Relaxed structures: amorphous B50Al31Si19 oxide

A learned potential made each cell by melting and quenching, and DFT then relaxed it at 0 K.

A cell of the glass, with its volume free (Al12B20O62Si7), relaxed in r2SCAN+rVV10:
101
Lattice="10.8111 0 0 0 10.8111 0 0 0 10.8111" pbc="T T T"
O 8.051 0.187 0.043
B 8.9 5.705 0.103
O 3.868 2.308 0.183
O 6.27 1.673 0.493
O 2.505 9.275 0.585
B 8.154 9.381 0.847
B 7.47 1.226 0.882
O 0.416 0.081 1.009
Si 5.121 2.612 1.192
Si 5.547 8.6 1.217
O 5.589 4.127 1.252
O 9.497 5.682 1.265
Al 6.395 5.605 1.466
O 5.445 7.041 1.528
O 6.955 9.331 1.551
O 9.325 9.486 1.592
B 10.604 9.803 1.642
O 1.285 2.688 1.748
O 8.054 1.517 2.043
Al 2.565 9.335 2.306
O 4.508 9.325 2.302
O 0.639 9.001 2.467
Al 0.929 1.201 2.601
O 4.727 2.026 2.627
O 2.428 0.233 2.848
B 1.834 3.311 2.824
O 2.615 4.348 2.926
Al 9.145 5.925 2.928
O 7.322 5.955 3.002
O 10.258 0.866 3.372
O 9.88 7.392 3.39
Si 8.727 1.287 3.484
Al 3.844 0.978 3.598
B 10.766 8.323 3.574
O 9.619 4.546 3.841
B 4.605 9.134 3.774
O 1.577 2.417 4.031
O 3.138 8.621 3.956
O 7.956 0.008 4.119
Al 6.154 6.488 4.273
O 5.621 8.266 4.256
O 8.405 2.588 4.409
Al 3.138 5.106 4.417
O 4.801 5.517 4.429
O 2.108 6.535 4.374
O 4.714 10.436 4.389
B 8.729 3.896 4.588
O 0.375 8.863 4.757
B 2.59 7.651 4.868
O 3.585 1.511 5.298
B 7.743 10.621 5.439
Si 2.276 2.511 5.568
O 8.049 4.659 5.585
O 2.686 4.024 5.747
B 6.218 8.507 5.657
O 6.828 7.181 5.822
B 10.463 8.717 5.927
O 7.065 9.564 5.878
O 9.268 8.199 6.023
Al 4.525 0.119 6.124
O 2.666 7.841 6.241
O 8.136 0.767 6.358
O 5.026 8.941 6.532
O 1.5 1.781 6.802
B 7.453 4.312 6.782
Al 8.392 6.876 6.77
O 0.318 9.317 7.007
O 7.013 3.096 7.089
O 5.605 0.924 7.156
O 9.925 6.04 7.198
Si 3.586 8.7 7.218
O 3.117 10.322 7.166
Si 7.074 1.511 7.325
O 7.354 5.365 7.654
Al 1.84 0.52 7.922
B 0.426 8.988 8.311
O 7.877 7.61 8.444
Si 10.623 6.228 8.598
O 3.604 8.259 8.744
O 8.299 9.937 8.732
O 1.163 5.33 8.819
O 7.62 1.375 8.857
O 0.194 7.813 8.93
O 0.953 10.104 8.996
Al 6.943 6.211 9.134
B 1.349 4.058 9.221
O 5.334 6.755 9.308
B 8.16 8.681 9.253
O 2.573 3.521 9.432
B 7.988 0.245 9.465
O 0.247 3.202 9.458
B 4.696 7.911 9.545
O 2.345 1.124 9.619
O 9.546 5.747 9.714
B 2.942 2.354 10.052
B 9.962 3.161 10.15
O 5.12 8.844 10.476
O 8.236 8.46 10.581
Al 1.686 10.499 10.594
O 8.91 3.02 10.756
O 7.475 5.716 10.782

A cell of the glass, with its volume free (Al12B18O61Si8), relaxed in r2SCAN+rVV10:
99
Lattice="10.7755 0 0 0 10.7755 0 0 0 10.7755" pbc="T T T"
Si 5.345 8 0.359
O 4.481 0.9 0.759
O 7.247 3.882 0.922
B 5.301 10.61 0.892
O 3.987 8.52 1.032
Si 8.973 0.013 1.116
O 4.137 3.531 1.228
Al 5.402 4.657 1.205
O 5.38 6.407 1.172
O 6.823 8.224 1.194
O 8.195 1.429 1.345
Al 0.174 4.535 1.257
O 10.522 0.142 1.376
O 2.076 1.91 1.488
Si 3.684 2.031 1.65
O 1.304 8.122 1.697
B 1.156 6.855 1.829
Si 8.17 2.915 1.867
O 2.178 5.907 1.896
O 10.62 6.223 1.896
O 9.725 3.456 1.964
O 5.985 10.319 2.063
Al 1.162 0.638 2.253
O 8.303 6.218 2.27
Al 2.838 8.81 2.296
B 6.798 9.199 2.267
Al 6.627 6.762 2.448
O 8.38 9.762 2.41
B 9.447 6.818 2.484
O 1.141 4.043 2.746
B 2.215 4.911 2.848
O 2.319 10.34 2.824
O 6.053 5.112 3.028
O 4.179 1.875 3.168
O 7.565 3.021 3.324
O 9.686 7.907 3.27
B 9.367 9.213 3.301
O 6.56 8.315 3.426
Al 10.603 3.211 3.624
O 0.07 1.463 3.72
O 3.12 4.837 3.84
O 3.357 8.002 3.777
O 10.065 10.048 4.099
Si 6.691 4.124 4.163
B 9.887 0.613 4.33
O 6.197 0.914 4.515
Si 4.878 1.871 4.598
O 9.934 4.131 4.832
O 5.51 3.366 4.923
B 2.995 5.655 4.932
B 3.476 8.648 4.948
O 8.851 1.115 5.025
O 1.783 6.288 5.096
Al 6.121 8.66 5.146
O 7.692 4.851 5.178
O 4.529 9.335 5.393
Si 7.371 0.536 5.554
O 7.428 9.714 5.599
O 3.825 1.517 5.709
B 8.952 4.511 5.698
O 5.903 7.018 5.698
B 1.476 7.39 5.837
O 3.935 5.656 5.905
O 2.396 8.47 5.946
B 5.084 6.228 6.358
O 0.301 7.432 6.495
O 7.06 1.381 6.9
O 9.145 4.585 7.016
Al 3.539 1.526 7.39
O 5.368 5.854 7.748
Al 2.91 9.1 7.747
O 2.338 2.703 7.779
O 5.21 2.588 7.916
O 7.952 7.052 7.943
O 4.123 7.858 7.884
B 6.352 1.718 8.023
O 3.347 10.717 7.978
O 1.226 4.778 8.145
Si 0.099 7.876 8.063
B 8.212 8.371 8.12
O 9.56 8.78 8.198
B 2.325 3.917 8.326
Al 8.808 5.637 8.301
O 7.216 9.261 8.265
B 5.007 7.103 8.493
Al 4.966 4.236 8.589
O 1.469 8.487 8.566
O 10.452 6.393 8.866
O 3.352 4.467 9.027
O 6.675 1.239 9.224
B 0.55 5.275 9.175
Al 7.038 10.344 9.565
O 8.324 4.662 9.674
O 5.564 7.291 9.69
O 5.918 4.469 10.047
B 7.248 4.331 10.338
O 0.502 4.737 10.407
O 5.615 9.803 10.539
O 8.447 10.171 10.559

A cell of the glass, with its volume free (Al12B20O62Si7), relaxed in r2SCAN+rVV10:
101
Lattice="10.8973 0 0 0 10.8973 0 0 0 10.8973" pbc="T T T"
Al 1.248 4.261 0.241
O 7.987 9.264 0.396
Al 9.721 1.869 0.475
O 8.412 6.795 0.502
O 2.879 4.49 0.629
Al 4.27 5.417 0.57
B 7.736 8.02 0.724
O 5.965 5.132 0.93
O 0.321 5.825 1.036
O 0.246 3.056 1.146
O 10.285 0.518 1.394
Si 7.224 5.932 1.413
Al 4.79 7.863 1.518
O 6.621 7.578 1.552
O 4.359 9.423 1.932
B 0.902 6.638 1.977
O 9.054 2.816 2.057
O 0.637 7.947 2.123
B 10.406 3.174 2.261
O 4.053 6.451 2.274
B 0.14 0.194 2.415
O 8.024 5.201 2.537
O 1.398 0.617 2.69
B 4.858 10.398 2.706
O 1.769 6.043 2.906
O 6.227 10.494 2.874
Al 7.89 3.635 3.24
B 3.084 6.055 3.197
O 4.008 0.37 3.336
O 10.47 10.148 3.373
O 0.048 3.36 3.487
O 6.292 3.166 3.633
B 9.08 10.005 3.632
O 8.327 0.221 3.739
Al 0.706 8.674 3.695
Si 2.474 0.115 3.821
B 6.938 0.299 3.803
O 8.588 8.766 3.857
O 2.148 9.482 4.157
O 3.55 5.666 4.408
B 9.268 7.68 4.436
B 5.734 2.307 4.517
B 10.2 3.058 4.575
O 6.355 1.092 4.729
O 8.886 3.467 4.745
O 8.504 6.571 4.66
O 10.576 7.747 4.723
O 2.361 1.121 5.107
O 4.589 2.636 5.234
O 10.645 2.396 5.655
B 3.099 5.445 5.672
O 6.277 5.636 5.725
Si 7.741 6.267 6.039
Si 3.571 1.678 6.07
O 1.772 5.463 6.051
B 5.409 4.968 6.561
O 4.052 5.158 6.604
Al 9.214 3.335 6.704
B 1.119 6.469 6.736
O 4.421 0.534 6.776
O 8.75 5.143 6.836
O 1.74 7.681 6.843
O 7.77 7.589 6.901
Al 0.84 2.082 7.002
O 5.61 9.396 6.966
B 4.46 10.058 6.968
O 3.234 9.439 7.072
O 2.609 2.488 7.163
O 10.791 6.292 7.277
O 8.233 2.239 7.527
O 5.954 4.161 7.504
B 2.839 8.194 7.455
O 0.747 0.554 7.761
O 10.768 3.408 7.786
B 9.603 5.911 7.792
Al 6.862 8.684 7.897
O 3.548 7.394 8.332
O 7.75 9.896 8.745
B 1.576 10.808 8.656
Al 2.829 2.209 9.028
O 9.097 6.086 8.989
O 1.317 9.495 9.048
Si 5.548 3.861 9.053
O 6.139 7.652 9.124
O 2.656 0.512 9.213
Al 8.133 2.326 9.219
B 0.046 3.512 9.223
O 4.386 2.815 9.306
Si 4.727 6.986 9.321
O 4.836 5.324 9.542
O 1.357 2.941 9.674
B 0.178 9.094 9.679
O 6.895 3.4 9.786
O 0.179 4.835 9.812
O 9.767 2.802 9.861
O 10.132 10.094 9.92
O 10.896 7.844 10.089
Si 8.548 10.244 10.056
Al 10.204 6.321 10.371
O 8.319 0.948 10.468
O 4.239 7.214 10.879

A cell of the glass, with its volume free (Al12B20O62Si7), relaxed in r2SCAN+rVV10:
101
Lattice="10.8484 0 0 0 10.8484 0 0 0 10.8484" pbc="T T T"
B 7.332 9.627 0
O 0.249 2.663 0.279
B 0.093 3.98 0.264
Si 8.561 5.451 0.284
O 8.413 10.407 0.37
O 6.149 9.815 0.644
O 10.786 0.387 0.736
O 9.823 4.596 0.986
O 2.093 9.112 1.053
B 0.114 1.648 1.202
O 2.663 0.552 1.296
O 8.114 6.479 1.403
O 4.947 1.216 1.509
B 2.912 10.049 1.542
B 3.607 1.504 1.576
Si 5.433 10.547 1.884
O 3.193 2.742 2.007
O 4.075 9.715 2.212
O 0.041 2.001 2.51
Al 9.865 4.403 2.854
Si 7.97 6.79 2.999
O 0.691 4.686 3.082
O 8.537 3.414 3.189
O 6.411 10.595 3.151
B 3.098 2.879 3.369
O 6.502 6.315 3.386
O 8.27 8.332 3.351
B 10.724 1.143 3.619
B 1.837 4.986 3.694
O 9.153 5.865 3.727
O 0.745 0.123 3.798
O 2.912 4.174 3.847
O 3.232 1.854 4.224
O 2.065 6.211 4.342
O 9.728 1.345 4.502
O 0.805 8.278 4.512
B 6.337 10.454 4.501
B 5.821 6.092 4.561
Al 8.613 2.65 4.706
B 8.096 8.697 4.723
O 4.777 6.895 4.864
Al 0.223 9.805 4.919
B 1.111 7.11 5.1
O 6.97 9.451 5.132
O 9.317 9.456 5.249
O 5.624 0.528 5.254
O 6.258 5.082 5.389
O 8.113 7.412 5.522
Al 9.232 5.793 5.571
Al 3.355 6.413 5.631
B 6.031 1.725 5.742
O 7.261 2.236 5.691
O 9.386 3.943 5.841
O 0.08 6.258 5.766
Al 3.314 1.75 5.955
O 4.996 2.517 6.313
O 1.982 7.244 6.399
B 9.36 9.85 6.589
O 3.045 0.219 6.745
O 2.294 2.958 6.719
Al 5.465 4.236 6.672
O 3.816 5.072 6.738
B 7.537 7.128 6.769
O 10.658 10.452 6.768
O 10.379 2.151 7.034
B 9.717 3.342 7.103
B 0.829 6.526 7.115
O 8.275 6.009 7.173
O 6.58 7.72 7.446
O 8.485 9.669 7.519
Si 2.553 4.27 7.563
O 1.321 5.306 7.714
O 10.845 7.362 7.845
Si 10.78 0.877 7.919
O 6.379 4.321 8.186
Al 6.939 9.248 8.244
Si 2.786 0.082 8.34
O 9.332 3.849 8.272
O 5.89 10.582 8.392
O 1.373 0.909 8.586
Al 8.047 4.957 8.57
B 5.345 0.801 9.031
O 3.256 3.96 8.988
O 2.478 9.473 8.987
O 9.72 0.615 9.118
O 3.956 0.872 9.156
Al 10.284 7.482 9.425
O 6.097 1.832 9.524
Al 6.069 3.509 9.797
O 9.075 6.236 9.795
O 7.47 8.74 9.84
B 3.711 4.694 10.077
O 10.567 9.143 10.08
O 1.015 7.127 10.295
Al 1.58 8.863 10.314
O 7.579 4.422 10.361
O 0.888 4.786 10.432
B 1.653 5.914 10.389
O 2.992 5.83 10.457
Si 9.822 10.581 10.475
O 4.854 4.365 10.665

A cell of the glass, with its volume free (Al12B18O61Si8), relaxed in r2SCAN+rVV10:
99
Lattice="10.8066 0 0 0 10.8066 0 0 0 10.8066" pbc="T T T"
O 4.462 2.232 0.248
O 6.796 1.982 0.322
O 7.556 10.115 0.574
O 2.93 9.123 0.711
Al 1.228 9.196 0.739
B 4.19 9.566 0.676
O 10.348 2.124 1.009
B 5.625 2.244 0.977
Al 0.139 3.853 0.966
O 1.722 4.029 1.511
O 0.381 7.882 1.491
O 0.635 10.641 1.454
O 9.791 4.895 1.643
O 5.097 9.283 1.763
Si 8.157 9.958 2.034
Si 10.561 0.944 2.135
B 10.086 7.76 2.22
O 8.984 8.598 2.205
O 5.697 2.49 2.301
O 9.084 0.388 2.542
O 3.343 2.772 2.603
B 2.38 3.752 2.646
B 5.47 10.101 2.753
B 9.636 5.428 2.861
B 4.608 2.838 3.074
O 9.947 6.73 3.156
O 6.896 9.976 3.218
O 4.675 0.179 3.388
O 0.422 1.722 3.393
O 2.133 4.471 3.801
O 9.144 4.7 3.903
O 2.425 9.09 4.161
O 4.858 3.401 4.274
B 8.631 3.702 4.617
O 5.476 5.94 4.61
Al 3.772 10.129 4.619
O 9.287 2.565 4.946
Si 10.778 1.915 4.95
Si 5.782 4.447 5.029
B 2.165 8.11 5.011
O 5.162 9.067 4.974
O 7.333 3.861 5.119
Al 6.91 9.596 5.098
Si 1.658 4.429 5.329
O 8.949 9.201 5.269
O 0.698 8.051 5.401
O 0.593 5.644 5.52
B 10.762 6.812 5.51
Al 5.259 7.409 5.497
O 7.175 7.804 5.473
B 8.532 7.885 5.509
O 3.08 7.278 5.586
O 0.005 0.487 5.66
O 0.979 2.99 5.653
O 9.423 6.902 5.799
Al 10.546 9.647 5.943
O 3.141 0.038 6.024
O 2.826 4.727 6.434
O 5.564 4.238 6.64
O 6.866 10.464 6.589
O 3.976 2.15 6.706
B 3.221 1.052 6.894
O 7.601 1.873 6.986
Al 7.189 3.551 7.148
Al 3.182 6.441 7.237
O 4.92 7.28 7.259
B 7.144 0.692 7.364
O 8.665 4.487 7.383
Al 4.008 3.706 7.455
O 10.684 9.28 7.679
O 2.431 0.937 8.054
O 7.212 6.434 8.113
O 1.916 7.122 8.128
O 3.932 5.248 8.444
Si 8.624 5.73 8.414
O 9.87 6.713 8.553
Si 5.969 7.346 8.561
Al 0.434 7.722 8.589
O 6.377 3.283 8.789
O 6.955 0.623 8.875
O 6.545 8.756 8.945
B 10.737 9.974 8.924
B 2.42 1.792 9.098
O 3.352 2.916 9.115
O 10.2 0.34 9.173
Si 7.16 2.143 9.567
O 8.786 2.511 9.621
B 4.494 5.506 9.666
B 9.252 3.837 9.806
O 5.19 6.658 9.839
O 0.515 9.071 9.837
O 8.497 4.934 9.871
Al 10.599 1.789 10.042
O 10.614 3.753 10
Al 6.44 10.056 10.04
O 1.53 1.76 10.071
B 4.023 3.257 10.312
O 4.775 10.242 10.464
O 4.383 4.539 10.63

A cell of the glass, with its volume free (Al12B20O62Si7), relaxed in r2SCAN+rVV10:
101
Lattice="10.8779 0 0 0 10.8779 0 0 0 10.8779" pbc="T T T"
Si 9.536 5.56 0.149
B 1.426 7.537 0.1
B 3.266 8.753 0.178
O 5.929 3.942 0.339
O 3.153 1.018 0.394
O 8.61 1.328 0.441
O 0.211 7.92 0.549
O 0.307 2.781 0.602
O 2.604 7.737 0.799
B 6.174 10.565 0.753
O 7.199 9.739 1.249
O 10.002 9.877 1.286
O 6.608 6.255 1.399
Al 8.666 -0.001 1.501
B 10.82 8.876 1.54
O 5.473 0.482 1.587
Si 6.075 4.768 1.729
O 9.669 5.761 1.736
Si 3.849 0.76 1.825
B 0.431 2.884 1.934
Al 6.9 7.909 1.941
O 3.359 10.209 2.446
O 0.961 4.056 2.48
O 7.233 3.897 2.602
O 4.772 4.685 2.649
O 8.504 7.686 2.607
O 3.566 2.039 2.701
B 8.867 6.399 2.687
O 0.622 8.823 2.734
O 10.86 1.906 2.779
O 5.44 8.153 2.876
O 1.176 6.565 3.188
O 8.448 0.653 3.268
B 1.43 7.882 3.264
Al 3.82 3.536 3.452
B 8.135 4.27 3.511
Si 1.13 5.059 3.724
O 8.477 5.578 3.749
B 5.487 9.09 3.811
B 3.111 9.787 3.753
Al 9.7 1.755 3.984
O 2.537 8.359 3.963
O 6.707 9.706 4.005
O 8.805 3.31 4.314
O 2.596 4.595 4.318
Si 7.275 0.257 4.394
O 6.102 1.336 4.523
O 2.249 10.701 4.455
O 4.378 9.473 4.586
O 0.095 4.977 4.951
O 4.142 2.962 5.138
O 10.592 2.162 5.56
O 8.251 0.196 5.712
Al 9.921 3.851 5.663
Al 3.228 8.162 5.674
Si 5.327 2.024 5.793
B 2.085 10.674 5.775
Al 2.995 4.077 5.999
B 0.979 2.015 6.197
O 2.095 6.938 6.206
O 1.417 0.752 6.463
O 6.337 3.029 6.458
O 1.653 3.123 6.541
O 4.713 7.464 6.506
B 8.104 9.948 6.542
O 6.359 5.776 6.559
B 5.037 6.029 6.604
O 2.747 9.708 6.58
O 4.63 0.954 6.744
O 6.876 9.442 6.675
O 4.054 5.141 6.821
O 0.032 7.87 6.786
B 0.975 6.871 6.932
O 8.895 3.877 7.095
O 9.238 9.408 7.068
Al 7.065 4.312 7.299
B 9.658 8.116 7.257
Al 5.824 8.441 7.536
Al 3.687 10.797 7.717
O 8.896 7.125 7.836
O 0.72 5.845 7.851
B 8.862 2.979 8.242
O 4.722 9.518 8.484
O 7.548 2.906 8.706
O 9.908 2.465 8.857
O 7.215 5.275 8.879
O 2.809 0.651 8.975
Si 7.813 6.808 9.012
O 6.577 7.808 8.954
B 0.727 6.061 9.198
O 1.563 7.007 9.714
B 5.142 9.545 9.833
Al 7.191 3.931 10.101
O 10.811 5.363 10.066
B 2.792 0.219 10.239
O 5.942 10.543 10.257
O 8.607 6.758 10.419
O 2.506 9.757 10.518
Al 9.732 2.434 10.634
O 8.795 4.081 10.837
O 4.615 8.698 10.788
